Relaxed structures from a DFT study of a Si dangling bond (backed by three Si, a centre of the Pb family) near the interface of SiO2 on Si(111)

They can include metastable forms and reference structures, such as a clean host or a free molecule. Learned potentials proposed many of the starting structures, and made any amorphous part.

A periodic cell (H5O85Si182, charge +1), relaxed in HSE06:
272
Lattice="11.5491 0 0 0 13.3358 0 -0.2515 0.7446 30.4363" pbc="T T T"
Si 9.572 3.643 0.54
Si 7.604 0.168 0.644
Si 11.449 0.282 0.682
Si 1.944 3.481 0.746
Si 0.027 6.914 0.719
Si 3.72 6.939 0.718
Si 1.85 10.278 0.716
Si 5.603 10.332 0.671
Si 9.594 10.264 0.66
Si 3.787 0.368 0.784
Si 7.644 6.865 0.836
Si 5.717 3.593 1.292
Si 7.592 9.178 1.341
Si 7.709 2.43 1.39
Si 11.462 2.502 1.444
Si 1.847 12.518 1.444
Si 1.883 5.73 1.497
Si 9.62 5.811 1.488
Si 11.492 9.144 1.49
Si 3.752 9.157 1.511
Si 5.671 12.51 1.516
Si 9.551 12.473 1.472
Si 5.661 5.884 1.585
Si 3.76 2.463 1.794
Si 7.617 9.162 3.743
Si 7.623 2.483 3.819
Si 11.463 2.501 3.819
Si 9.589 5.808 3.84
Si 11.472 9.144 3.838
Si 1.843 12.495 3.814
Si 9.542 12.478 3.825
Si 1.861 5.785 3.856
Si 5.681 5.821 3.946
Si 3.767 9.154 3.857
Si 5.686 12.49 3.865
Si 3.78 2.489 4.103
Si 9.555 1.362 4.611
Si 7.645 4.709 4.612
Si 1.844 8.024 4.617
Si 9.53 8.046 4.595
Si 5.708 8.076 4.631
Si 3.753 11.382 4.638
Si 7.618 11.361 4.606
Si 11.47 11.373 4.612
Si 1.799 1.354 4.671
Si 5.732 1.353 4.689
Si 3.762 4.73 4.739
Si 11.484 4.697 4.658
Si 1.828 1.361 7.027
Si 5.723 1.36 7.032
Si 9.542 1.373 6.976
Si 7.637 4.709 6.972
Si 11.481 4.704 7.003
Si 1.849 8.03 6.97
Si 9.541 8.041 6.967
Si 5.709 8.051 6.99
Si 3.764 11.375 6.996
Si 7.628 11.359 6.967
Si 11.468 11.371 6.968
Si 3.775 4.717 7.066
Si 7.639 0.236 7.778
Si 11.447 0.243 7.788
Si 3.772 0.26 7.792
Si 1.842 3.589 7.797
Si 5.721 3.596 7.769
Si 9.549 3.594 7.759
Si 3.777 6.948 7.782
Si 7.623 6.931 7.775
Si 11.471 6.935 7.761
Si 1.832 10.25 7.755
Si 5.699 10.272 7.773
Si 9.55 10.259 7.768
Si 1.849 3.591 10.141
Si 5.731 3.595 10.112
Si 9.55 3.6 10.107
Si -0.063 6.934 10.12
Si 3.781 6.933 10.127
Si 7.623 6.932 10.139
Si 1.828 10.242 10.107
Si 5.703 10.267 10.13
Si 9.554 10.263 10.133
Si 7.631 13.575 10.127
Si 11.447 13.581 10.146
Si 3.775 0.262 10.156
Si 3.799 2.511 10.891
Si 7.645 2.462 10.888
Si 11.457 2.48 10.889
Si 1.86 5.816 10.912
Si 5.691 5.806 10.912
Si 9.562 5.826 10.886
Si -0.09 9.139 10.948
Si 3.764 9.157 10.88
Si 7.631 9.162 10.918
Si 1.834 12.457 10.885
Si 5.704 12.481 10.934
Si 9.525 12.472 10.964
Si -0.084 2.482 13.229
Si 3.817 2.539 13.236
Si 7.662 2.458 13.234
Si 9.581 5.83 13.232
Si 3.76 9.152 13.218
Si 1.827 12.441 13.229
Si 1.876 5.813 13.272
Si 5.687 5.793 13.27
Si -0.102 9.129 13.324
Si 7.638 9.164 13.278
Si 5.704 12.484 13.299
Si 9.502 12.482 13.336
Si 1.885 1.368 13.835
Si 7.662 4.692 13.931
Si 5.693 8.041 13.943
Si 5.715 1.399 14.021
Si -0.057 4.699 14.019
Si 1.864 8.031 14.049
Si 3.764 11.356 14.022
Si 9.57 1.382 14.114
Si 9.509 8.01 14.132
Si 11.427 11.368 14.068
Si 3.766 4.725 14.179
Si 7.585 11.351 14.184
Si 1.929 1.345 16.117
Si 7.691 4.655 16.243
Si 5.689 8.04 16.257
Si 5.714 1.41 16.363
Si -0.022 4.712 16.364
Si 1.876 8.034 16.4
Si 3.733 11.342 16.367
Si 11.37 11.362 16.424
Si 9.603 1.405 16.503
Si 9.472 7.945 16.527
Si 3.769 4.733 16.621
Si 7.54 11.33 16.601
Si 3.796 13.582 17.021
Si 1.812 3.451 17.142
Si 5.796 3.641 17.149
Si 7.443 6.786 17.15
Si 1.761 10.271 17.091
Si 0.069 13.623 17.057
Si 9.614 3.676 17.229
Si -0.043 6.925 17.165
Si 7.608 13.64 17.168
Si 3.849 7.05 17.299
Si 5.551 10.152 17.268
Si 9.481 10.166 17.303
H 3.742 13.618 18.5
O 0.55 0.461 18.632
O 1.524 2.998 18.717
O 6.907 6.463 18.698
O 1.649 10.3 18.721
O 7.43 0.522 18.791
O 6.133 3.876 18.754
O 9.73 3.908 18.865
O 4.135 7.441 18.899
O 5.244 9.843 18.878
O 9.534 9.968 18.948
Si 1.202 1.636 19.536
Si 0.172 6.816 19.495
Si 6.56 5.169 19.642
Si 4.54 8.722 19.846
H 1.216 5.835 19.867
O 10.262 6.266 20.035
O 0.608 8.278 20.1
Si 1.618 9.554 20.144
O 7.971 11.684 20.111
Si 9.523 4.819 20.2
Si 8.031 13.29 20.161
O 2.55 1.107 20.251
O 9.546 13.793 20.338
O 7.931 4.906 20.448
Si 8.897 10.389 20.372
O 3.145 9.187 20.514
O 0.136 1.904 20.712
O 5.314 5.367 20.669
O 7.987 9.242 21.041
O 5.536 8.483 21.123
O 1.118 10.637 21.221
Si 10.648 0.89 21.425
O 10.055 10.718 21.425
O 7.21 13.836 21.404
O 4.771 1.403 21.541
O 10.13 4.152 21.519
Si 3.174 1.475 21.685
O -0.145 12.896 21.927
Si 6.716 9.147 22.037
Si -0.116 11.286 22.01
O 2.719 2.967 22.127
Si 5.193 5.5 22.276
Si 6.029 0.88 22.39
O 10.03 1.772 22.642
O 1.4 6.821 22.579
O 6.306 10.604 22.607
O 6.644 6.072 22.675
O 3.949 6.435 22.761
O 2.654 13.783 22.831
Si 10.436 3.336 22.861
H 0.609 7.219 22.943
O 5.119 4.096 23.075
O 0.425 3.435 23.243
O 5.577 12.962 23.27
O 6.579 1.988 23.413
O 7.12 8.387 23.43
Si 1.989 3.392 23.514
O 0.006 10.84 23.544
Si 2.557 6.341 23.603
Si 6.036 11.557 23.873
Si 7.038 6.88 23.997
O 9.689 3.994 24.12
O 2.446 4.81 24.07
Si 5.986 3.273 24.153
Si 2.275 0.708 24.388
O 2.35 2.296 24.646
O 8.43 6.313 24.628
O 0.758 13.597 24.659
O 7.22 4.052 24.812
O 4.818 11.049 24.798
O 2.295 10.875 24.949
O 7.325 11.752 24.853
H 9.858 13.116 24.887
O 2.37 7.15 25.006
Si 0.714 10.584 24.956
Si 8.646 4.748 25.054
O 5.814 6.62 25.05
O 0.574 9.024 25.299
O 3.308 13.247 25.34
O 5.02 2.882 25.39
Si 3.543 11.664 25.57
Si 11.121 13.069 25.62
O 0.006 11.554 26.038
Si 1.466 7.936 26.082
Si 7.527 11.973 26.443
O 9.093 4.636 26.609
Si 5.745 6.29 26.633
O 7.5 13.538 26.843
Si 5.112 3.285 26.945
O 8.929 11.3 26.901
O 10.994 13.976 26.942
O 0.342 7.131 26.956
O 5.822 4.737 27.066
O 7.036 7.073 27.161
O 2.46 8.586 27.188
O 3.758 11.454 27.166
O 4.371 6.815 27.264
O 6.361 11.243 27.259
O 3.67 3.359 27.647
O 5.945 2.164 27.745
O 8.518 2.389 27.822
O 10.954 3.16 27.807
O 10.63 9.377 27.794
O 1.591 1.796 27.936
Si 9.435 3.7 27.88
Si 7.313 1.352 27.955
Si -0.007 1.668 28.035
Si 3.752 8.086 28.015
Si 5.007 10.843 27.994
O 9.47 7.056 28.091
Si 10.908 7.791 28.064
O 4.868 9.24 28.059
Si 9.316 10.283 28.09
Si 7.979 7.641 28.298
O 8.082 9.249 28.294
Si 2.707 2.654 28.712
O 9.231 4.424 29.327
O 7.313 0.734 29.449
O 11.114 1.087 29.482
O 0.007 7.617 29.53
O 3.373 7.663 29.521
O 9.493 11.118 29.459
O 5.069 11.376 29.512
O 3.53 1.601 29.643
O 2.007 3.829 29.607
O 7.292 7.21 29.683
H 1.611 10.99 29.661

A periodic cell (H5O85Si182, net moment 1 μB), relaxed in HSE06:
272
Lattice="11.5491 0 0 0 13.3358 0 -0.2515 0.7446 30.4363" pbc="T T T"
Si 9.546 3.622 0.557
Si 7.609 0.203 0.654
Si 11.447 0.286 0.7
Si 0.025 6.904 0.734
Si 3.749 6.934 0.731
Si 1.849 10.281 0.735
Si 5.601 10.336 0.691
Si 9.587 10.264 0.677
Si 3.778 0.392 0.796
Si 1.953 3.457 0.758
Si 7.618 6.856 0.848
Si 5.676 3.593 0.893
Si 7.653 2.461 1.394
Si 7.587 9.171 1.352
Si 11.456 2.508 1.452
Si 1.892 5.723 1.486
Si 9.608 5.804 1.484
Si 11.489 9.139 1.496
Si 3.749 9.153 1.523
Si 1.849 12.522 1.453
Si 5.672 12.524 1.51
Si 9.543 12.477 1.476
Si 5.657 5.821 1.57
Si 3.813 2.499 1.768
Si 7.645 2.471 3.788
Si 11.466 2.494 3.827
Si 1.869 5.777 3.849
Si 9.584 5.802 3.838
Si 11.474 9.142 3.844
Si 7.614 9.161 3.753
Si 1.845 12.499 3.822
Si 9.547 12.482 3.831
Si 5.681 5.825 3.908
Si 3.772 9.152 3.867
Si 5.689 12.498 3.862
Si 3.783 2.486 4.059
Si 9.552 1.368 4.62
Si 7.636 4.698 4.592
Si 11.486 4.696 4.649
Si 1.847 8.016 4.614
Si 9.53 8.041 4.594
Si 5.71 8.061 4.634
Si 3.759 11.383 4.636
Si 7.619 11.364 4.603
Si 11.473 11.373 4.612
Si 1.815 1.361 4.67
Si 5.741 1.367 4.672
Si 3.775 4.722 4.724
Si 1.829 1.358 7.023
Si 5.727 1.362 7.016
Si 9.552 1.368 6.979
Si 3.779 4.715 7.05
Si 7.637 4.706 6.954
Si 11.484 4.703 6.996
Si 1.853 8.027 6.966
Si 9.542 8.039 6.965
Si 5.711 8.054 6.989
Si 3.768 11.377 6.995
Si 7.629 11.362 6.965
Si 11.47 11.371 6.969
Si 7.64 0.239 7.774
Si 11.453 0.243 7.794
Si 3.777 0.263 7.787
Si 1.847 3.588 7.79
Si 5.724 3.595 7.762
Si 9.549 3.594 7.752
Si 3.781 6.943 7.777
Si 7.624 6.925 7.769
Si 11.473 6.932 7.758
Si 1.836 10.248 7.751
Si 5.701 10.272 7.774
Si 9.55 10.258 7.765
Si 1.852 3.591 10.134
Si 5.733 3.594 10.105
Si 9.552 3.6 10.1
Si -0.062 6.933 10.117
Si 3.783 6.931 10.122
Si 7.625 6.93 10.134
Si 1.83 10.241 10.104
Si 5.706 10.268 10.13
Si 9.556 10.262 10.131
Si 7.632 13.575 10.123
Si 11.451 13.578 10.148
Si 3.778 0.262 10.151
Si -0.09 2.48 10.886
Si 3.801 2.512 10.888
Si 7.647 2.463 10.885
Si 1.862 5.814 10.911
Si 5.693 5.804 10.91
Si 9.563 5.825 10.885
Si -0.088 9.138 10.945
Si 3.766 9.155 10.878
Si 7.633 9.159 10.916
Si 1.838 12.456 10.885
Si 5.707 12.482 10.934
Si 9.526 12.472 10.963
Si -0.083 2.482 13.226
Si 3.819 2.539 13.233
Si 7.663 2.458 13.232
Si 9.582 5.83 13.232
Si 3.762 9.151 13.216
Si 1.831 12.44 13.228
Si 1.877 5.812 13.27
Si 5.688 5.792 13.268
Si -0.1 9.129 13.321
Si 7.64 9.163 13.276
Si 5.705 12.484 13.298
Si 9.503 12.481 13.334
Si 1.886 1.368 13.835
Si 7.663 4.691 13.932
Si 5.694 8.04 13.944
Si 5.717 1.4 14.021
Si -0.055 4.699 14.02
Si 1.865 8.031 14.049
Si 3.767 11.355 14.023
Si 9.572 1.382 14.112
Si 9.51 8.01 14.133
Si 11.429 11.367 14.067
Si 3.768 4.725 14.179
Si 7.587 11.35 14.183
Si 1.93 1.345 16.116
Si 7.692 4.655 16.245
Si 5.69 8.039 16.259
Si 5.715 1.41 16.364
Si -0.021 4.71 16.366
Si 1.878 8.034 16.401
Si 3.735 11.341 16.368
Si 11.37 11.361 16.424
Si 9.604 1.405 16.502
Si 9.472 7.945 16.529
Si 3.77 4.733 16.621
Si 7.541 11.33 16.6
Si 3.797 13.582 17.023
Si 1.814 3.45 17.145
Si 1.762 10.271 17.091
Si 0.07 13.622 17.057
Si 5.797 3.641 17.152
Si 9.615 3.676 17.231
Si 7.443 6.786 17.153
Si -0.042 6.925 17.166
Si 7.609 13.639 17.168
Si 3.85 7.05 17.302
Si 5.552 10.152 17.27
Si 9.481 10.167 17.306
H 3.743 13.618 18.501
O 0.55 0.459 18.634
O 1.529 2.994 18.722
O 6.907 6.463 18.703
O 1.65 10.301 18.722
O 7.431 0.519 18.792
O 6.132 3.877 18.759
O 9.73 3.908 18.868
O 4.136 7.443 18.904
O 5.245 9.845 18.882
O 9.53 9.972 18.954
Si 1.202 1.633 19.539
Si 0.171 6.818 19.496
Si 6.559 5.17 19.646
Si 4.541 8.725 19.849
H 1.214 5.837 19.873
O 10.261 6.267 20.037
O 0.607 8.28 20.101
Si 1.617 9.557 20.145
O 7.967 11.685 20.123
Si 9.523 4.82 20.202
Si 8.028 13.291 20.165
O 2.546 1.099 20.258
O 9.544 13.791 20.342
Si 8.896 10.39 20.379
O 7.931 4.907 20.452
O 3.145 9.19 20.516
O 0.134 1.903 20.713
O 5.314 5.367 20.675
O 7.987 9.242 21.05
O 5.535 8.489 21.128
O 1.116 10.641 21.22
Si 10.646 0.892 21.429
O 10.055 10.719 21.431
O 7.206 13.845 21.403
O 4.766 1.397 21.546
O 10.132 4.154 21.521
Si 3.169 1.469 21.693
O -0.147 12.898 21.932
Si 6.716 9.149 22.047
Si -0.115 11.287 22.016
O 2.715 2.963 22.128
Si 5.191 5.502 22.284
Si 6.027 0.882 22.396
O 10.024 1.774 22.642
O 1.397 6.832 22.588
O 6.311 10.607 22.616
O 6.64 6.078 22.679
O 3.946 6.436 22.763
O 2.648 13.78 22.84
Si 10.431 3.339 22.866
H 0.617 7.242 22.96
O 5.117 4.098 23.081
O 0.422 3.429 23.243
O 5.583 12.962 23.274
O 6.577 1.993 23.413
O 7.117 8.387 23.438
Si 1.986 3.389 23.516
O 0.013 10.839 23.547
Si 2.555 6.344 23.61
Si 6.042 11.56 23.885
Si 7.033 6.879 24.008
O 9.687 3.999 24.121
O 2.44 4.81 24.065
Si 5.982 3.275 24.164
Si 2.273 0.708 24.401
O 2.35 2.297 24.648
O 8.429 6.315 24.629
O 0.757 13.599 24.673
O 7.221 4.054 24.811
O 4.82 11.052 24.802
O 7.33 11.756 24.862
H 9.863 13.11 24.891
O 2.371 7.146 25.013
Si 0.72 10.583 24.962
O 2.299 10.881 24.953
Si 8.645 4.751 25.065
O 5.809 6.617 25.057
O 0.583 9.022 25.294
O 3.312 13.249 25.345
O 5.016 2.88 25.393
Si 3.547 11.666 25.582
Si 11.118 13.067 25.636
O 0.009 11.55 26.042
Si 1.47 7.938 26.093
Si 7.533 11.983 26.455
O 9.096 4.641 26.613
Si 5.74 6.284 26.644
O 7.507 13.549 26.843
O 8.935 11.31 26.909
Si 5.1 3.277 26.956
O 0.344 7.138 26.964
O 10.983 13.967 26.957
O 5.813 4.728 27.059
O 7.039 7.058 27.162
O 2.469 8.593 27.187
O 3.762 11.456 27.174
O 4.367 6.813 27.27
O 6.361 11.26 27.265
O 3.653 3.348 27.64
O 5.931 2.148 27.74
O 8.499 2.405 27.817
O 10.943 3.152 27.801
O 10.631 9.382 27.794
O 1.584 1.792 27.921
Si 9.43 3.705 27.893
Si 7.308 1.355 27.967
Si -0.012 1.666 28.047
Si 3.758 8.09 28.023
O 4.882 9.239 28.033
Si 5.013 10.843 28.004
O 9.47 7.061 28.086
Si 10.907 7.796 28.075
Si 9.315 10.283 28.096
Si 7.978 7.641 28.298
O 8.077 9.25 28.264
Si 2.695 2.645 28.718
O 9.236 4.428 29.334
O 7.317 0.733 29.454
O 11.117 1.091 29.495
O 0.002 7.624 29.538
O 3.375 7.691 29.527
O 9.482 11.107 29.47
O 5.069 11.358 29.523
O 3.506 1.577 29.637
O 1.978 3.812 29.603
O 7.294 7.229 29.683
H 1.611 10.99 29.68

A periodic cell (H5O85Si182, charge -1), relaxed in HSE06:
272
Lattice="11.5491 0 0 0 13.3358 0 -0.2515 0.7446 30.4363" pbc="T T T"
Si 5.65 3.598 0.43
Si 9.515 3.603 0.58
Si 7.602 0.252 0.671
Si 11.444 0.287 0.718
Si 0.027 6.899 0.75
Si 5.602 10.336 0.713
Si 9.574 10.261 0.692
Si 3.782 0.433 0.812
Si 1.985 3.432 0.773
Si 3.791 6.908 0.753
Si 1.859 10.285 0.754
Si 7.587 6.831 0.872
Si 7.542 2.529 1.371
Si 7.58 9.154 1.366
Si 11.459 2.515 1.454
Si 1.903 5.715 1.477
Si 5.66 5.687 1.538
Si 9.602 5.799 1.484
Si 3.755 9.137 1.532
Si 11.49 9.142 1.498
Si 1.86 12.535 1.459
Si 5.67 12.534 1.505
Si 9.528 12.485 1.475
Si 3.939 2.574 1.71
Si 7.643 2.474 3.755
Si 11.467 2.489 3.826
Si 1.878 5.77 3.842
Si 9.58 5.797 3.838
Si 11.475 9.142 3.847
Si 7.611 9.159 3.763
Si 1.846 12.502 3.825
Si 9.546 12.486 3.831
Si 5.682 5.815 3.87
Si 3.777 9.152 3.873
Si 5.689 12.506 3.858
Si 3.793 2.489 4
Si 9.543 1.376 4.61
Si 7.629 4.692 4.587
Si 11.489 4.696 4.642
Si 1.85 8.011 4.609
Si 5.709 8.042 4.626
Si 9.531 8.037 4.592
Si 3.762 11.385 4.634
Si 7.617 11.367 4.601
Si 11.473 11.375 4.61
Si 1.832 1.373 4.653
Si 5.741 1.379 4.662
Si 3.786 4.713 4.714
Si 7.639 4.705 6.947
Si 1.835 1.361 7.009
Si 5.728 1.363 7.005
Si 9.554 1.367 6.969
Si 3.782 4.712 7.039
Si 11.486 4.702 6.99
Si 1.854 8.025 6.962
Si 9.543 8.038 6.963
Si 5.713 8.051 6.981
Si 3.771 11.378 6.992
Si 7.629 11.364 6.963
Si 11.472 11.373 6.966
Si 9.55 3.593 7.747
Si 1.837 10.248 7.747
Si 7.641 0.242 7.769
Si 11.458 0.247 7.785
Si 3.78 0.266 7.782
Si 1.85 3.588 7.785
Si 5.726 3.595 7.759
Si 3.783 6.94 7.772
Si 7.624 6.923 7.766
Si 11.475 6.931 7.755
Si 5.703 10.27 7.769
Si 9.551 10.259 7.762
Si 3.78 0.263 10.147
Si 1.854 3.591 10.129
Si 5.734 3.594 10.101
Si 9.554 3.6 10.095
Si -0.06 6.932 10.114
Si 3.784 6.931 10.117
Si 7.627 6.93 10.131
Si 1.832 10.241 10.101
Si 5.707 10.269 10.126
Si 9.557 10.263 10.128
Si 7.634 13.576 10.118
Si 11.454 13.579 10.141
Si -0.088 2.481 10.883
Si 3.803 2.512 10.887
Si 7.649 2.464 10.883
Si 1.864 5.814 10.909
Si 5.695 5.804 10.908
Si 9.565 5.825 10.884
Si -0.087 9.139 10.943
Si 3.768 9.154 10.876
Si 7.634 9.159 10.914
Si 1.84 12.457 10.882
Si 5.709 12.483 10.932
Si 9.529 12.474 10.958
Si -0.08 2.483 13.224
Si 3.82 2.539 13.232
Si 7.665 2.459 13.23
Si 9.584 5.83 13.231
Si 3.763 9.152 13.214
Si 1.832 12.441 13.226
Si 1.879 5.813 13.269
Si 5.69 5.793 13.267
Si -0.098 9.129 13.319
Si 7.641 9.164 13.275
Si 5.707 12.485 13.296
Si 9.505 12.483 13.331
Si 1.888 1.368 13.837
Si 7.665 4.692 13.934
Si 5.696 8.041 13.945
Si 5.719 1.401 14.022
Si -0.053 4.699 14.022
Si 1.867 8.031 14.049
Si 3.768 11.355 14.022
Si 9.574 1.384 14.112
Si 9.512 8.01 14.133
Si 11.43 11.368 14.067
Si 3.769 4.726 14.18
Si 7.589 11.351 14.182
Si 1.931 1.346 16.119
Si 7.693 4.658 16.247
Si 5.691 8.041 16.26
Si 5.718 1.413 16.365
Si -0.018 4.71 16.369
Si 1.88 8.035 16.402
Si 3.737 11.343 16.367
Si 11.371 11.362 16.424
Si 9.606 1.407 16.502
Si 9.475 7.946 16.529
Si 3.771 4.735 16.624
Si 7.544 11.331 16.6
Si 3.799 13.583 17.025
Si 1.764 10.273 17.091
Si 0.071 13.623 17.06
Si 1.816 3.449 17.151
Si 5.798 3.644 17.158
Si 9.616 3.678 17.234
Si 7.445 6.788 17.156
Si -0.04 6.925 17.17
Si 7.611 13.64 17.169
Si 3.852 7.054 17.307
Si 5.554 10.154 17.271
Si 9.483 10.167 17.311
H 3.744 13.618 18.504
O 0.548 0.457 18.639
O 1.531 2.99 18.729
O 6.907 6.468 18.707
O 1.652 10.303 18.723
O 7.436 0.519 18.794
O 6.132 3.882 18.766
O 9.729 3.911 18.873
O 4.138 7.449 18.91
O 5.247 9.851 18.885
O 9.532 9.969 18.96
Si 1.202 1.629 19.546
Si 0.173 6.822 19.5
Si 6.558 5.176 19.652
H 1.216 5.843 19.88
Si 4.543 8.732 19.855
O 10.263 6.269 20.042
O 0.609 8.285 20.106
Si 1.618 9.562 20.147
O 7.972 11.684 20.123
Si 9.524 4.822 20.207
Si 8.028 13.291 20.168
O 2.542 1.091 20.268
Si 8.898 10.389 20.385
O 9.542 13.793 20.352
O 7.932 4.913 20.456
O 3.145 9.197 20.52
O 0.131 1.901 20.717
O 5.315 5.376 20.681
O 5.536 8.502 21.136
O 7.988 9.245 21.059
O 1.116 10.649 21.219
Si 10.644 0.894 21.44
O 10.057 10.72 21.436
O 7.198 13.838 21.402
O 10.13 4.153 21.524
O 4.76 1.389 21.553
Si 3.164 1.462 21.704
O -0.151 12.899 21.943
Si -0.114 11.289 22.025
O 2.712 2.958 22.132
Si 6.717 9.157 22.059
Si 5.191 5.509 22.292
Si 6.027 0.885 22.402
O 10.022 1.779 22.65
O 1.392 6.842 22.605
O 6.317 10.617 22.625
O 6.637 6.092 22.686
O 3.942 6.441 22.767
Si 10.428 3.345 22.875
O 2.641 13.776 22.851
H 0.625 7.264 22.991
O 5.118 4.103 23.082
O 0.421 3.432 23.242
O 5.589 12.97 23.288
O 6.585 2.006 23.4
O 7.114 8.394 23.448
Si 1.984 3.388 23.521
Si 2.555 6.346 23.622
O 0.022 10.832 23.552
Si 6.048 11.566 23.901
Si 7.028 6.885 24.022
O 9.688 4.011 24.126
O 2.441 4.809 24.063
Si 5.982 3.277 24.168
Si 2.269 0.706 24.416
O 8.428 6.32 24.633
O 2.343 2.296 24.652
O 0.754 13.597 24.689
O 7.223 4.06 24.805
O 4.822 11.055 24.808
O 7.336 11.762 24.873
H 9.867 13.096 24.893
O 2.373 7.14 25.027
Si 0.728 10.579 24.971
O 2.305 10.884 24.958
Si 8.644 4.757 25.078
O 5.805 6.625 25.067
O 0.596 9.016 25.296
O 5.012 2.864 25.382
O 3.314 13.249 25.353
Si 3.552 11.667 25.596
Si 11.114 13.06 25.652
O 0.012 11.542 26.047
Si 1.475 7.934 26.112
Si 7.541 11.991 26.47
O 9.098 4.65 26.62
Si 5.733 6.269 26.656
O 8.943 11.313 26.914
O 7.523 13.553 26.856
Si 5.076 3.258 26.956
O 5.792 4.708 27.029
O 0.343 7.139 26.973
O 10.966 13.954 26.971
O 7.043 7.02 27.175
O 2.474 8.591 27.198
O 3.767 11.456 27.185
O 4.362 6.808 27.277
O 6.362 11.272 27.271
O 3.618 3.318 27.609
O 5.901 2.112 27.717
O 8.464 2.43 27.809
O 10.923 3.139 27.796
O 10.631 9.38 27.798
O 1.567 1.78 27.916
Si 9.418 3.711 27.909
Si 7.294 1.361 27.979
Si 3.767 8.088 28.038
O 4.895 9.234 28.009
Si 5.02 10.838 28.015
Si -0.025 1.659 28.06
O 9.471 7.059 28.093
Si 10.907 7.795 28.09
Si 9.309 10.275 28.098
O 8.069 9.242 28.222
Si 7.975 7.633 28.305
Si 2.683 2.631 28.722
O 9.24 4.429 29.347
O 7.314 0.75 29.466
O 11.106 1.088 29.507
O 0.002 7.629 29.549
O 3.391 7.714 29.543
O 9.461 11.086 29.479
O 5.074 11.335 29.535
O 3.479 1.546 29.631
O 1.949 3.788 29.602
O 7.295 7.255 29.692
H 1.619 10.991 29.698
